Relaxed structures: Ni3ZnO7

In Ni3ZnO7, one O atom in 28 (next to 3 Ni) was replaced by N, P or S. All runs used one cell of 44 atoms, in which the atoms and the lattice relaxed.

Ni3ZnO7 (R-3), relaxed in r2SCAN+rVV10:
{"group": "R-3", "cell": {"a": 7.361, "c": 13.857}, "sites": [["Ni", "18f", 0.0472, 0.807, 0.6659], ["O", "6c", 0, 0, 0.2648], ["O", "18f", 0.0455, 0.8072, 0.4019], ["O", "18f", 0.0542, 0.7888, 0.9262], ["Zn", "6c", 0, 0, 0.1243]]}

N substituting for O (next to 3 Ni) in Ni3ZnO7 (R-3), 1 in 28, spin-polarized, relaxed in HSE06:
44
Lattice="-7.3489 0.0012 0.0007 3.6734 6.3718 0.017 3.6753 2.0989 -9.503" pbc="T T T"
O 2.652 5.133 -8.568
O 5.271 6.075 -8.569
O 3.151 7.874 -8.566
O 1.95 2.446 -8.504
O -2.495 3.457 -8.494
O 0.016 4.237 -8.53
O 0.597 6.804 -8.486
Zn -3.654 2.11 -7.695
Zn -0.008 4.227 -6.534
O -1.154 2.871 -5.773
O -3.689 2.1 -5.706
O 1.729 3.888 -5.722
O 4.196 4.828 -5.654
O -0.597 5.906 -5.739
O 2.059 6.664 -5.673
O 4.678 7.54 -5.676
Ni -0.55 1.502 -4.76
Ni 2.055 2.379 -4.732
Ni -2.611 3.322 -4.73
Ni 2.594 5.137 -4.72
Ni -2.103 6.04 -4.734
Ni 0.516 6.943 -4.727
N -4.226 3.606 -3.911
O -4.739 0.86 -3.814
O -2.1 1.808 -3.815
O 3.657 6.35 -3.761
O 0.56 2.524 -3.727
O -1.756 4.558 -3.718
O 1.143 5.579 -3.714
Zn -0.014 4.213 -2.952
Zn 3.691 6.404 -1.774
O -0.568 1.706 -1.005
O 0.014 4.262 -0.958
O 2.53 5.038 -1.004
O -1.913 6.054 -0.991
O -3.116 0.629 -0.929
O -5.239 2.431 -0.924
O -2.623 3.37 -0.92
Ni -4.716 0.912 0
Ni -2.069 1.836 0.003
Ni 0.548 2.733 0.008
Ni -4.192 3.671 0.009
Ni -1.576 4.567 0.012
Ni 1.074 5.491 0.008

N substituting for O (next to 3 Ni) in Ni3ZnO7 (R-3), 1 in 28, spin-polarized, relaxed in PBEsol:
44
Lattice="-7.408 0.0008 0.0009 3.7034 6.4241 0.0059 3.705 2.1318 -9.2585" pbc="T T T"
O 0.018 4.282 -8.289
O 2.676 5.191 -8.328
O 5.312 6.129 -8.33
O 3.187 7.947 -8.329
O 1.958 2.479 -8.241
O -2.503 3.505 -8.235
O 0.608 6.857 -8.229
Zn -3.678 2.138 -7.553
Zn -0.022 4.272 -6.316
O -1.183 2.904 -5.664
O -3.717 2.131 -5.585
O 1.747 3.928 -5.636
O -0.606 5.981 -5.645
O 2.077 6.74 -5.567
O 4.711 7.608 -5.57
O 4.225 4.882 -5.542
Ni -0.559 1.525 -4.637
Ni 2.083 2.429 -4.61
Ni -2.655 3.369 -4.591
Ni 2.617 5.173 -4.604
Ni -2.122 6.111 -4.62
Ni 0.52 7.014 -4.616
N -4.267 3.651 -3.778
O -4.777 0.893 -3.69
O -2.127 1.829 -3.684
O 3.685 6.417 -3.651
O 0.565 2.552 -3.594
O -1.781 4.62 -3.582
O 1.158 5.642 -3.587
Zn -0.012 4.261 -2.939
Zn 3.725 6.443 -1.685
O -0.573 1.721 -1.028
O 0.018 4.29 -0.967
O 2.549 5.066 -1.028
O -1.913 6.09 -1.021
O -3.144 0.628 -0.933
O -5.272 2.446 -0.931
O -2.639 3.382 -0.928
Ni -4.748 0.913 -0.002
Ni -2.084 1.845 0.001
Ni 0.556 2.751 -0.001
Ni -4.223 3.691 0.002
Ni -1.583 4.596 0.003
Ni 1.084 5.527 -0.004

N substituting for O (next to 3 Ni) in Ni3ZnO7 (R-3), 1 in 28, spin-polarized, relaxed in r2SCAN:
44
Lattice="-7.3887 0.0006 -0.0039 3.6939 6.4064 0.0155 3.6894 2.1158 -9.3227" pbc="T T T"
Ni 4.244 4.86 -9.315
Ni 2.107 6.703 -9.311
O 0.012 4.262 -8.357
O 2.661 5.164 -8.378
O 5.296 6.107 -8.379
O 3.168 7.92 -8.377
O 1.956 2.465 -8.311
O -2.508 3.478 -8.305
O 0.594 6.84 -8.295
Zn -3.677 2.124 -7.575
Zn -0.02 4.254 -6.392
O -1.177 2.895 -5.695
O 1.73 3.911 -5.653
O -0.602 5.948 -5.67
O -3.712 2.116 -5.616
O 4.215 4.859 -5.578
O 2.067 6.706 -5.6
O 4.702 7.59 -5.601
Ni -0.56 1.515 -4.675
Ni -2.117 6.082 -4.655
Ni 2.066 2.406 -4.633
Ni -2.64 3.349 -4.628
Ni 2.605 5.159 -4.631
Ni 0.516 6.984 -4.638
N -4.256 3.633 -3.808
O -4.77 0.873 -3.716
O -2.118 1.818 -3.712
O 3.673 6.391 -3.678
O 0.553 2.541 -3.625
O -1.771 4.597 -3.617
O 1.147 5.612 -3.615
Zn -0.018 4.241 -2.922
Zn 3.716 6.433 -1.719
O -0.566 1.714 -1.022
O 0.018 4.282 -0.958
O 2.546 5.063 -1.021
O -1.917 6.078 -1.012
O -3.132 0.628 -0.945
O -5.262 2.442 -0.942
O -2.632 3.382 -0.937
Ni -4.738 0.912 -0.008
Ni -2.076 1.843 -0.003
Ni -4.213 3.687 0
Ni 1.082 5.517 0.007

N substituting for O (next to 3 Ni) in Ni3ZnO7 (R-3), 1 in 28, spin-polarized, relaxed in r2SCAN+rVV10:
44
Lattice="-7.3748 0.0005 -0.005 3.687 6.3947 0.0154 3.6811 2.1125 -9.1944" pbc="T T T"
Ni 4.238 4.856 -9.181
Ni 2.104 6.692 -9.177
O 1.949 2.469 -8.185
O -2.496 3.476 -8.18
O 0.012 4.257 -8.246
O 2.654 5.155 -8.243
O 5.29 6.099 -8.243
O 0.59 6.824 -8.169
O 3.161 7.913 -8.243
Zn -3.67 2.124 -7.478
Zn -0.022 4.244 -6.297
O -1.186 2.886 -5.63
O 1.729 3.895 -5.587
O -0.6 5.942 -5.606
O -3.708 2.111 -5.534
O 4.206 4.843 -5.521
O 2.057 6.693 -5.544
O 4.693 7.576 -5.546
Ni -0.563 1.508 -4.618
Ni 2.06 2.398 -4.561
Ni -2.639 3.341 -4.557
Ni 2.6 5.145 -4.574
Ni -2.116 6.071 -4.599
Ni 0.514 6.97 -4.569
N -4.252 3.627 -3.732
O -4.767 0.866 -3.645
O -2.113 1.811 -3.64
O 0.546 2.527 -3.563
O -1.773 4.592 -3.556
O 1.149 5.6 -3.553
O 3.663 6.377 -3.632
Zn -0.02 4.23 -2.891
Zn 3.712 6.425 -1.689
O -3.122 0.626 -0.954
O -0.561 1.72 -1.021
O -5.254 2.441 -0.952
O 2.537 5.055 -1.02
O -1.907 6.063 -1.012
O -2.623 3.381 -0.945
O 0.02 4.277 -0.942
Ni -4.725 0.913 -0.016
Ni -2.071 1.844 -0.01
Ni -4.204 3.681 -0.007
Ni 1.08 5.51 0.011

S substituting for O (next to 3 Ni) in Ni3ZnO7 (R-3), 1 in 28, relaxed in HSE06:
44
Lattice="-7.3682 0 0.0205 3.6841 6.3935 0.0386 3.7094 2.0617 -9.5326" pbc="T T T"
Ni -1.024 3.016 -9.507
Ni 1.632 3.945 -9.506
Ni 4.255 4.847 -9.503
Ni -0.494 5.79 -9.476
O 2.683 5.145 -8.578
O 5.308 6.092 -8.578
O 3.183 7.891 -8.569
O 1.976 2.448 -8.521
O -2.481 3.461 -8.494
O 0.042 4.241 -8.532
O 0.628 6.821 -8.476
Zn -3.637 2.106 -7.695
Zn 0.03 4.182 -6.523
O -1.14 2.8 -5.866
O -0.59 5.871 -5.764
O -3.695 2.066 -5.706
O 1.753 3.844 -5.69
O 4.199 4.771 -5.652
O 2.064 6.627 -5.718
O 4.694 7.483 -5.731
Ni -0.539 1.437 -4.829
Ni 2.052 2.299 -4.762
Ni -2.57 3.26 -4.76
Ni -2.096 5.992 -4.753
Ni 2.608 5.118 -4.721
Ni 0.527 6.904 -4.749
O -2.067 1.732 -3.866
O 0.55 2.458 -3.768
O -1.708 4.505 -3.753
O 3.685 6.332 -3.779
O -1.059 7.167 -3.812
O 1.149 5.549 -3.729
S -4.199 3.521 -3.384
Zn 0.007 4.164 -2.949
Zn 3.698 6.496 -1.775
O -0.575 1.761 -0.991
O 2.544 5.118 -0.963
O -3.13 0.681 -0.908
O -5.26 2.484 -0.879
O -2.635 3.426 -0.882
O 0.014 4.317 -0.94
O -1.928 6.124 -0.949
Ni -1.581 4.625 0.04
Ni 1.076 5.553 0.035

S substituting for O (next to 3 Ni) in Ni3ZnO7 (R-3), 1 in 28, relaxed in PBEsol:
44
Lattice="-7.4328 0.0003 0.0183 3.7161 6.4488 0.027 3.7397 2.096 -9.2747" pbc="T T T"
Ni -1.031 3.057 -9.252
Ni 1.642 3.994 -9.253
Ni 4.29 4.906 -9.254
Ni -0.501 5.852 -9.223
O 0.04 4.293 -8.279
O 2.702 5.212 -8.326
O 5.346 6.156 -8.326
O 3.215 7.973 -8.32
O 1.98 2.488 -8.246
O -2.496 3.515 -8.224
O 0.635 6.884 -8.208
Zn -3.672 2.143 -7.551
Zn 0.02 4.223 -6.297
O -1.166 2.827 -5.761
O -0.6 5.937 -5.664
O -3.731 2.096 -5.579
O 1.775 3.883 -5.578
O 2.091 6.692 -5.604
O 4.74 7.559 -5.617
O 4.226 4.821 -5.528
Ni -0.545 1.458 -4.702
Ni 2.073 2.332 -4.63
Ni -2.6 3.297 -4.634
Ni 2.632 5.171 -4.593
Ni -2.117 6.056 -4.634
Ni 0.529 6.975 -4.637
O -2.091 1.754 -3.74
O 3.716 6.403 -3.662
O -1.069 7.248 -3.697
O 0.553 2.478 -3.626
O -1.738 4.564 -3.613
O 1.163 5.62 -3.592
S -4.229 3.568 -3.254
Zn 0.013 4.209 -2.931
Zn 3.733 6.544 -1.68
O -0.583 1.783 -1.014
O 2.561 5.15 -0.991
O -1.932 6.169 -0.981
O -3.163 0.683 -0.913
O -5.299 2.507 -0.89
O -2.658 3.444 -0.892
O 0.014 4.352 -0.949
Ni -1.593 4.662 0.029
Ni 1.082 5.597 0.023

S substituting for O (next to 3 Ni) in Ni3ZnO7 (R-3), 1 in 28, relaxed in r2SCAN:
44
Lattice="-7.4109 -0.0007 0.0181 3.7061 6.4292 0.0381 3.7285 2.0747 -9.3649" pbc="T T T"
Ni -1.034 3.032 -9.339
Ni 1.638 3.967 -9.338
Ni 4.276 4.875 -9.328
Ni -0.501 5.823 -9.306
Ni 2.137 6.723 -9.319
Ni 4.808 7.658 -9.323
O 0.038 4.264 -8.363
O 2.693 5.176 -8.394
O 5.333 6.125 -8.393
O 3.2 7.935 -8.387
O 1.98 2.465 -8.331
O -2.495 3.48 -8.309
O 0.627 6.854 -8.288
Zn -3.664 2.118 -7.587
Zn 0.024 4.205 -6.388
O -1.157 2.818 -5.803
O -0.59 5.908 -5.707
O 2.081 6.661 -5.652
O 4.727 7.533 -5.664
O -3.717 2.079 -5.625
O 1.763 3.864 -5.626
O 4.222 4.798 -5.585
Ni -0.543 1.446 -4.755
Ni 2.064 2.316 -4.676
Ni -2.586 3.28 -4.676
Ni -2.105 6.027 -4.682
Ni 0.531 6.942 -4.672
Ni 2.625 5.145 -4.643
O -2.077 1.739 -3.778
O 0.546 2.471 -3.678
O -1.709 4.538 -3.669
O 3.708 6.372 -3.704
O -1.066 7.208 -3.727
O 1.156 5.581 -3.639
S -4.221 3.544 -3.29
Zn 0.013 4.185 -2.913
Zn 3.721 6.532 -1.727
O -0.577 1.771 -1.002
O 2.559 5.152 -0.969
O -1.94 6.153 -0.963
O -3.152 0.682 -0.917
O -5.292 2.498 -0.887
O -2.649 3.441 -0.889
O 0.015 4.34 -0.937

S substituting for O (next to 3 Ni) in Ni3ZnO7 (R-3), 1 in 28, relaxed in r2SCAN+rVV10:
44
Lattice="-7.3965 -0.0007 0.0198 3.6988 6.416 0.0425 3.7237 2.0617 -9.249" pbc="T T T"
Ni -1.028 3.019 -9.225
Ni 1.636 3.955 -9.222
Ni 4.27 4.861 -9.2
Ni -0.499 5.805 -9.187
Ni 2.136 6.703 -9.191
Ni 4.799 7.639 -9.195
O 0.039 4.249 -8.257
O 2.687 5.157 -8.264
O 5.327 6.106 -8.263
O 3.196 7.915 -8.257
O 1.973 2.459 -8.212
O -2.482 3.468 -8.188
O 0.628 6.827 -8.164
Zn -3.655 2.108 -7.499
Zn 0.025 4.191 -6.297
O -1.16 2.804 -5.745
O -3.709 2.067 -5.551
O 1.767 3.843 -5.57
O -0.586 5.896 -5.646
O 2.075 6.642 -5.599
O 4.721 7.513 -5.613
O 4.217 4.779 -5.536
Ni -0.542 1.434 -4.705
Ni 2.062 2.3 -4.616
Ni -2.58 3.266 -4.614
Ni 2.624 5.125 -4.593
Ni -2.1 6.009 -4.627
Ni 0.533 6.921 -4.605
O -2.067 1.726 -3.714
O 3.702 6.349 -3.659
O -1.065 7.182 -3.657
O 0.545 2.451 -3.623
O -1.707 4.525 -3.611
O 1.161 5.559 -3.582
S -4.211 3.53 -3.229
Zn 0.016 4.165 -2.876
Zn 3.714 6.526 -1.7
O -0.574 1.778 -0.996
O 2.55 5.148 -0.958
O -1.934 6.139 -0.954
O -3.145 0.682 -0.921
O -5.288 2.498 -0.886
O -2.642 3.441 -0.888
O 0.015 4.336 -0.916
